Relaxed structures: P63/mmc NbSe2(0001) on P-3m1 Ge2Sb2Te5(0001)

13 cells of NbSe2(0001) on 9 of Ge2Sb2Te5(0001), with [2-750] along [11-20]; the film is strained by +1.8% and +1.8% in the plane and −1.1% along its normal. The learned potential PET-MAD placed the film on the substrate, for up to three pairs of terminations. DFT then relaxed up to 6 Å on each side of the interface, with the rest of the substrate held and the rest of the film rigid, and the same atoms of each slab alone.

The interface (36 Ge, 26 Nb, 36 Sb, 52 Se and 90 Te atoms), relaxed in r2SCAN+rVV10:
240
Lattice="12.7298 0 0 -6.3649 11.0243 0 0 0 57.6" pbc="T T F"
Te 2.125 1.227 6.685
Te 6.368 1.227 6.685
Te 10.611 1.227 6.685
Te 0.003 4.902 6.685
Te 4.246 4.902 6.685
Te 8.49 4.902 6.685
Te -2.118 8.577 6.685
Te 2.125 8.577 6.685
Te 6.368 8.577 6.685
Sb 0.006 0.004 8.391
Sb 4.249 0.004 8.391
Sb 8.492 0.004 8.391
Sb -2.116 3.679 8.391
Sb 2.127 3.679 8.391
Sb 6.37 3.679 8.391
Sb -4.238 7.353 8.391
Sb 0.006 7.353 8.391
Sb 4.249 7.353 8.391
Te 0.002 2.452 10.407
Te 4.245 2.452 10.407
Te 8.489 2.452 10.407
Te -2.12 6.127 10.407
Te 2.124 6.127 10.407
Te 6.367 6.127 10.407
Te -4.241 9.802 10.407
Te 0.002 9.802 10.407
Te 4.245 9.802 10.407
Ge 2.122 1.225 12.067
Ge 6.365 1.225 12.067
Ge 10.608 1.225 12.067
Ge 0 4.9 12.067
Ge 4.243 4.9 12.067
Ge 8.486 4.9 12.067
Ge -2.122 8.575 12.067
Ge 2.122 8.575 12.067
Ge 6.365 8.575 12.067
Te 0 0 13.786
Te 4.243 0 13.786
Te 8.486 0 13.786
Te -2.122 3.675 13.786
Te 2.122 3.675 13.786
Te 6.365 3.675 13.786
Te -4.243 7.35 13.786
Te 0 7.35 13.786
Te 4.243 7.35 13.786
Ge 0 2.45 15.504
Ge 4.243 2.45 15.504
Ge 8.486 2.45 15.504
Ge -2.122 6.125 15.504
Ge 2.122 6.125 15.504
Ge 6.365 6.125 15.504
Ge -4.243 9.799 15.504
Ge 0 9.799 15.504
Ge 4.243 9.799 15.504
Te 2.122 1.225 17.164
Te 6.365 1.225 17.164
Te 10.608 1.225 17.164
Te 0 4.9 17.164
Te 4.243 4.9 17.164
Te 8.486 4.9 17.164
Te -2.122 8.575 17.164
Te 2.122 8.575 17.164
Te 6.365 8.575 17.164
Sb 0 0 19.193
Sb 4.243 0 19.193
Sb 8.486 0 19.193
Sb -2.122 3.675 19.193
Sb 2.122 3.675 19.193
Sb 6.365 3.675 19.193
Sb -4.243 7.35 19.193
Sb 0 7.35 19.193
Sb 4.243 7.35 19.193
Te 0 2.45 20.896
Te 4.243 2.45 20.896
Te 8.486 2.45 20.896
Te -2.122 6.125 20.896
Te 2.122 6.125 20.896
Te 6.365 6.125 20.896
Te -4.243 9.799 20.896
Te 0 9.799 20.896
Te 4.243 9.799 20.896
Te 2.122 1.225 24.006
Te 6.365 1.225 24.006
Te 10.608 1.225 24.006
Te 0 4.9 24.006
Te 4.243 4.9 24.006
Te 8.486 4.9 24.006
Te -2.122 8.575 24.006
Te 2.122 8.575 24.006
Te 6.365 8.575 24.006
Sb 0 0 25.709
Sb 4.243 0 25.709
Sb 8.486 0 25.709
Sb -2.122 3.675 25.709
Sb 2.122 3.675 25.709
Sb 6.365 3.675 25.709
Sb -4.243 7.35 25.709
Sb 0 7.35 25.709
Sb 4.243 7.35 25.709
Te 0 2.45 27.738
Te 4.243 2.45 27.738
Te 8.486 2.45 27.738
Te -2.122 6.125 27.738
Te 2.122 6.125 27.738
Te 6.365 6.125 27.738
Te -4.243 9.799 27.738
Te 0 9.799 27.738
Te 4.243 9.799 27.738
Ge 2.122 1.225 29.397
Ge 6.365 1.225 29.397
Ge 10.608 1.225 29.397
Ge 0 4.9 29.397
Ge 4.243 4.9 29.397
Ge 8.486 4.9 29.397
Ge -2.122 8.575 29.397
Ge 2.122 8.575 29.397
Ge 6.365 8.575 29.397
Te 0 0 31.116
Te 4.243 0 31.116
Te 8.486 0 31.116
Te -2.122 3.675 31.116
Te 2.122 3.675 31.116
Te 6.365 3.675 31.116
Te -4.243 7.35 31.116
Te 0 7.35 31.116
Te 4.243 7.35 31.116
Ge 0 2.45 32.835
Ge 4.243 2.45 32.835
Ge 8.486 2.45 32.835
Ge -2.122 6.125 32.835
Ge 2.122 6.125 32.835
Ge 6.365 6.125 32.835
Ge -4.243 9.799 32.835
Ge 0 9.799 32.835
Ge 4.243 9.799 32.835
Te 2.123 1.223 34.488
Te 6.379 1.22 34.491
Te 10.616 1.214 34.488
Te -0.006 4.894 34.474
Te 4.247 4.886 34.489
Te 8.491 4.901 34.491
Te -2.108 8.584 34.476
Te 2.14 8.56 34.474
Te 6.379 8.57 34.488
Sb 12.727 0.001 36.547
Sb -2.107 3.666 36.521
Sb 2.119 3.682 36.52
Sb 6.36 3.679 36.508
Sb -0.004 7.348 36.513
Sb -4.24 7.353 36.521
Sb 4.239 7.371 36.523
Sb -2.143 11.016 36.525
Sb 2.109 11.018 36.516
Te -0.005 2.444 38.235
Te 8.489 2.414 38.206
Te 4.217 2.467 38.21
Te -2.091 6.119 38.217
Te 2.12 6.141 38.216
Te 6.397 6.141 38.21
Te -4.237 9.806 38.24
Te -0.016 9.78 38.215
Te 4.247 9.783 38.234
Se 1.521 1.281 41.446
Se 10.807 0.451 41.461
Se -0.961 3.857 41.481
Se 2.483 4.653 41.499
Se -3.423 6.385 41.508
Se 0.04 7.226 41.451
Se 3.458 8.051 41.465
Se 6.879 8.907 41.456
Se -2.383 9.768 41.468
Se 1.042 10.629 41.509
Se 4.964 2.116 41.562
Se 8.356 3.007 41.578
Se 5.885 5.499 41.559
Nb 3.428 0.688 43.137
Nb 10.371 2.393 43.144
Nb 0.997 3.226 43.118
Nb -1.425 5.848 43.126
Nb 1.985 6.664 43.124
Nb 5.414 7.543 43.136
Nb -3.887 8.398 43.121
Nb -0.444 9.183 43.13
Nb 3.012 10.035 43.125
Nb 6.413 10.903 43.097
Nb 6.916 1.537 43.195
Nb 4.411 4.094 43.181
Nb 7.869 4.995 43.188
Se 10.828 0.425 44.765
Se 1.493 1.282 44.765
Se 4.927 2.109 44.795
Se 8.392 2.99 44.799
Se -0.943 3.86 44.758
Se 2.443 4.675 44.768
Se 5.887 5.539 44.793
Se -3.38 6.416 44.775
Se 0.044 7.226 44.771
Se 3.455 8.058 44.767
Se 6.892 8.935 44.757
Se -2.391 9.766 44.769
Se 1.051 10.581 44.786
Se 5.485 0.146 47.791
Se 8.913 0.994 47.791
Se -0.39 1.842 47.791
Se 3.037 2.69 47.791
Se 6.465 3.538 47.791
Se 9.892 4.386 47.791
Se 0.589 5.234 47.791
Se 4.017 6.082 47.791
Se 7.444 6.93 47.791
Se -1.859 7.778 47.791
Se 1.569 8.626 47.791
Se 4.996 9.474 47.791
Se -4.307 10.322 47.791
Nb 3.528 0.71 49.415
Nb 6.956 1.558 49.415
Nb 10.383 2.406 49.415
Nb 1.08 3.254 49.415
Nb 4.508 4.102 49.415
Nb 7.935 4.95 49.415
Nb -1.368 5.798 49.415
Nb 2.06 6.646 49.415
Nb 5.487 7.494 49.415
Nb -3.816 8.342 49.415
Nb -0.388 9.19 49.415
Nb 3.039 10.038 49.415
Nb -6.264 10.886 49.415
Se 5.484 0.142 51.058
Se 8.911 0.99 51.058
Se -0.392 1.838 51.058
Se 3.036 2.686 51.058
Se 6.463 3.534 51.058
Se 9.89 4.382 51.058
Se 0.588 5.23 51.058
Se 4.015 6.078 51.058
Se 7.442 6.926 51.058
Se -1.86 7.774 51.058
Se 1.567 8.622 51.058
Se 4.994 9.47 51.058
Se -4.308 10.318 51.058

The strained slab of P63/mmc NbSe2(0001) alone (26 Nb and 52 Se atoms), relaxed in r2SCAN+rVV10:
78
Lattice="12.7298 0 0 -6.3649 11.0243 0 0 0 23.04" pbc="T T F"
Se 10.8 0.437 6.731
Se 1.498 1.285 6.731
Se 4.925 2.132 6.731
Se 8.352 2.981 6.731
Se -0.951 3.829 6.731
Se 2.477 4.677 6.731
Se 5.904 5.525 6.731
Se -3.399 6.373 6.731
Se 0.029 7.221 6.731
Se 3.456 8.069 6.731
Se 6.883 8.917 6.731
Se -2.419 9.765 6.731
Se 1.008 10.613 6.731
Nb 3.454 0.718 8.383
Nb 6.881 1.566 8.383
Nb 10.309 2.414 8.383
Nb 1.006 3.262 8.383
Nb 4.433 4.11 8.383
Nb 7.86 4.958 8.383
Nb -1.442 5.806 8.383
Nb 1.985 6.654 8.383
Nb 5.412 7.502 8.383
Nb -3.89 8.351 8.383
Nb -0.463 9.198 8.383
Nb 2.964 10.046 8.383
Nb 6.392 10.895 8.383
Se 10.801 0.438 10.016
Se 1.499 1.286 10.016
Se 4.926 2.134 10.016
Se 8.353 2.982 10.016
Se -0.949 3.83 10.016
Se 2.478 4.678 10.016
Se 5.905 5.526 10.016
Se -3.397 6.374 10.016
Se 0.03 7.222 10.016
Se 3.457 8.07 10.016
Se 6.884 8.918 10.016
Se -2.418 9.766 10.016
Se 1.009 10.614 10.016
Se 5.406 0.152 12.981
Se 8.834 1 12.981
Se -0.469 1.849 12.981
Se 2.958 2.696 12.981
Se 6.386 3.545 12.981
Se 9.813 4.393 12.981
Se 0.51 5.241 12.981
Se 3.938 6.089 12.981
Se 7.365 6.937 12.981
Se -1.938 7.785 12.981
Se 1.49 8.633 12.981
Se 4.917 9.481 12.981
Se -4.386 10.329 12.981
Nb 3.45 0.716 14.605
Nb 6.877 1.564 14.605
Nb 10.304 2.412 14.605
Nb 1.002 3.26 14.605
Nb 4.429 4.108 14.605
Nb 7.856 4.956 14.605
Nb -1.446 5.804 14.605
Nb 1.981 6.652 14.605
Nb 5.408 7.5 14.605
Nb -3.895 8.348 14.605
Nb -0.467 9.196 14.605
Nb 2.96 10.044 14.605
Nb 6.387 10.892 14.605
Se 5.405 0.148 16.248
Se 8.832 0.996 16.248
Se -0.47 1.844 16.248
Se 2.957 2.692 16.248
Se 6.384 3.54 16.248
Se 9.811 4.388 16.248
Se 0.509 5.236 16.248
Se 3.936 6.084 16.248
Se 7.363 6.932 16.248
Se -1.939 7.78 16.248
Se 1.488 8.628 16.248
Se 4.915 9.476 16.248
Se -4.387 10.324 16.248
